Relaxed point defects in Sb2Te3 (C2/m)

Each is one defect in a periodic cell, named by the atoms that it adds and removes. Nearby atoms may have rearranged, and its site needn't be the most stable one. Unless it was free, the lattice is the bulk crystal's, which may come from another functional.

One interstitial Br atom (BrSb20Te30, charge -1), loosely relaxed in r2SCAN+rVV10:
51
Lattice="-0.9694 0 10.1284 7.7286 -10.6181 0.0092 7.7286 10.6181 0.0092" pbc="T T T"
Sb 7.825 6.387 0.939
Te 6.166 3.881 1.147
Te 13.894 -1.734 1.205
Te 10.662 6.358 1.543
Te 6.471 -8.487 1.587
Te 6.594 -4.233 1.585
Te 2.447 -0.157 1.599
Te 6.465 0.001 1.591
Te 10.168 2.277 1.612
Te 10.216 -6.398 1.656
Te 10.2 -2.099 1.652
Sb -0.085 -0.104 2.921
Sb 7.619 2.258 2.904
Sb 7.76 -6.383 3.068
Sb 7.756 -2.098 3.09
Sb 11.417 0.075 3.185
Sb 3.693 2.026 3.195
Sb 11.686 -4.251 3.378
Sb 3.899 -2.163 3.395
Sb 11.647 4.257 3.413
Br 7.363 6.357 3.604
Te 9.397 -4.246 5.033
Te 1.586 2.006 5.049
Te 9.311 0.13 5.051
Te 1.742 -2.151 5.162
Te 12.742 -2.05 5.176
Te 5.014 4.179 5.179
Te 9.485 4.266 5.175
Te 5.162 -4.251 5.281
Te 5.181 0.032 5.274
Te 12.924 2.082 5.29
Sb 10.55 -2.029 6.903
Sb 2.833 4.177 6.925
Sb 2.958 -4.251 7.048
Sb 2.941 -0.08 6.952
Sb 10.682 2.2 6.968
Sb 6.577 6.374 6.978
Sb 6.687 2.06 7.338
Sb 6.745 -6.386 7.397
Sb 6.756 -2.112 7.403
Sb 14.42 0.063 7.354
Te 4.196 6.382 8.51
Te 11.89 0.023 8.647
Te 4.156 2.088 8.634
Te 7.942 4.39 8.636
Te 7.942 8.352 8.646
Te 4.279 -6.398 8.76
Te 4.285 -2.101 8.754
Te 7.997 -8.537 8.869
Te 8.023 -4.253 8.859
Te 7.999 0.045 8.867

One interstitial Br atom (BrSb20Te30, charge +1), loosely relaxed in r2SCAN+rVV10:
51
Lattice="-0.9694 0 10.1284 7.7286 -10.6181 0.0092 7.7286 10.6181 0.0092" pbc="T T T"
Te 6.38 4.242 1.271
Te 6.404 8.561 1.282
Te 6.42 -8.382 1.521
Te 6.441 -0.053 1.537
Te 2.416 0.098 1.507
Te 10.131 2.115 1.508
Te 10.046 -6.257 1.599
Te 10.072 -2.107 1.587
Te 10.118 6.405 1.551
Te 6.178 -4.19 2.199
Sb 7.582 6.39 2.77
Sb -0.072 0.019 2.854
Sb 7.635 2.183 2.86
Sb 11.653 -4.162 3.115
Sb 11.505 -0.009 3.156
Sb 3.738 2.283 3.153
Sb 7.725 -6.485 3.263
Sb 3.642 -2.036 3.288
Sb 7.783 -1.93 3.3
Sb 11.359 4.235 3.279
Te 9.552 -4.201 4.976
Te 12.952 -2.069 4.982
Te 1.668 2.128 5.045
Te 5.222 4.288 4.987
Te 4.929 -4.213 5.119
Te 1.517 -2.075 5.091
Te 5.021 0.113 5.081
Te 9.429 0.094 5.052
Te 12.79 2.09 5.077
Te 9.257 4.267 5.109
Sb 6.783 -6.52 6.832
Sb 10.856 -2.057 6.824
Sb 6.719 -1.901 6.786
Sb 3.164 4.263 6.863
Sb 2.853 -4.221 7.012
Sb 2.944 -0.019 6.957
Sb 10.74 2.21 6.977
Sb 6.877 2.2 7.328
Sb 14.639 0.013 7.409
Sb 7.014 6.422 7.474
Te 8.304 -4.211 7.881
Te 4.446 -6.283 8.488
Te 4.411 -2.119 8.485
Te 4.409 6.42 8.542
Te 7.988 -0.07 8.633
Te 12.074 0.066 8.609
Te 4.337 2.114 8.592
Te 8.017 -8.342 8.714
Te 8.097 4.234 8.991
Te 8.106 8.572 9.053
Br 6.759 -4.177 10.094

One interstitial Br atom (BrSb20Te30, charge +3), relaxed in r2SCAN+rVV10:
51
Lattice="-0.9694 0 10.1284 7.7286 -10.6181 0.0092 7.7286 10.6181 0.0092" pbc="T T T"
Br 7.751 -4.351 0.032
Te 7.015 -8.378 1.223
Te 6.521 4.194 1.169
Te 6.522 8.604 1.325
Te 6.523 -0.16 1.498
Te 10.161 2.042 1.488
Te 10.143 6.413 1.531
Te 10.127 -2.228 1.622
Te 2.616 0.09 1.558
Te 10.284 -6.324 1.66
Te 6.267 -4.319 2.296
Sb 7.664 2.103 2.828
Sb 7.602 6.367 2.756
Sb 0.164 -0.07 2.92
Sb 11.728 -4.241 3.101
Sb 11.542 -0.077 3.129
Sb 3.714 -2.031 3.24
Sb 11.334 4.244 3.194
Sb 7.806 -2.009 3.304
Sb 3.935 2.226 3.349
Sb 8.048 -6.402 3.407
Te 9.639 -4.274 5.005
Te 1.541 -2.059 4.999
Te 9.46 0.026 5.012
Te 12.786 2.08 5.037
Te 9.224 4.261 5.05
Te 4.906 -4.283 5.181
Te 13.005 -2.054 5.203
Te 5.079 0.025 5.184
Te 1.756 2.081 5.154
Te 5.318 4.267 5.152
Sb 6.483 -6.399 6.801
Sb 6.729 -2.012 6.89
Sb 10.613 2.212 6.855
Sb 10.824 -2.036 6.954
Sb 3.207 4.236 7.003
Sb 2.786 -4.271 7.051
Sb 2.991 -0.106 7.066
Sb 14.365 -0.064 7.258
Sb 6.854 2.119 7.336
Sb 6.918 6.392 7.418
Te 8.272 -4.329 7.89
Te 4.246 -6.325 8.54
Te 4.399 -2.243 8.56
Te 11.924 0.082 8.64
Te 8.017 -0.154 8.663
Te 4.376 2.034 8.704
Te 4.389 6.414 8.669
Te 8.017 8.615 8.855
Te 7.518 -8.381 8.98
Te 8.011 4.206 8.986

One interstitial Br atom (BrSb20Te30, charge +2, atomic moments summing to 0.6 μB), loosely relaxed in r2SCAN+rVV10:
51
Lattice="-0.9694 0 10.1284 7.7286 -10.6181 0.0092 7.7286 10.6181 0.0092" pbc="T T T"
Te 6.398 4.233 1.269
Te 6.397 8.567 1.281
Te 6.529 -8.364 1.476
Te 6.507 -0.06 1.521
Te 2.415 0.091 1.52
Te 10.124 2.113 1.521
Te 10.101 6.407 1.547
Te 10.073 -6.257 1.592
Te 10.083 -2.115 1.592
Te 6.184 -4.186 2.216
Sb 7.568 6.394 2.769
Sb -0.061 0.004 2.866
Sb 7.645 2.187 2.879
Sb 11.661 -4.165 3.106
Sb 11.521 -0.036 3.157
Sb 3.765 2.296 3.164
Sb 7.775 -6.458 3.274
Sb 3.64 -2.036 3.256
Sb 7.805 -1.946 3.315
Sb 11.36 4.235 3.253
Te 9.554 -4.202 4.977
Te 12.955 -2.079 4.999
Te 1.674 2.132 5.042
Te 5.221 4.299 5.004
Te 4.926 -4.215 5.123
Te 1.521 -2.074 5.078
Te 5.027 0.114 5.08
Te 9.44 0.088 5.051
Te 12.797 2.094 5.071
Te 9.256 4.271 5.088
Sb 6.719 -6.486 6.826
Sb 10.86 -2.061 6.85
Sb 6.677 -1.928 6.778
Sb 2.937 -0.026 6.949
Sb 3.164 4.267 6.891
Sb 2.833 -4.216 7.011
Sb 10.725 2.223 6.96
Sb 6.858 2.205 7.314
Sb 14.616 -0.007 7.39
Sb 7.04 6.426 7.484
Te 8.292 -4.204 7.878
Te 4.408 -6.278 8.505
Te 4.384 -2.123 8.489
Te 4.431 6.418 8.548
Te 7.938 -0.078 8.628
Te 12.068 0.066 8.596
Te 4.34 2.115 8.591
Te 7.911 -8.34 8.736
Te 8.094 4.216 8.996
Te 8.118 8.588 9.053
Br 6.755 -4.174 10.1
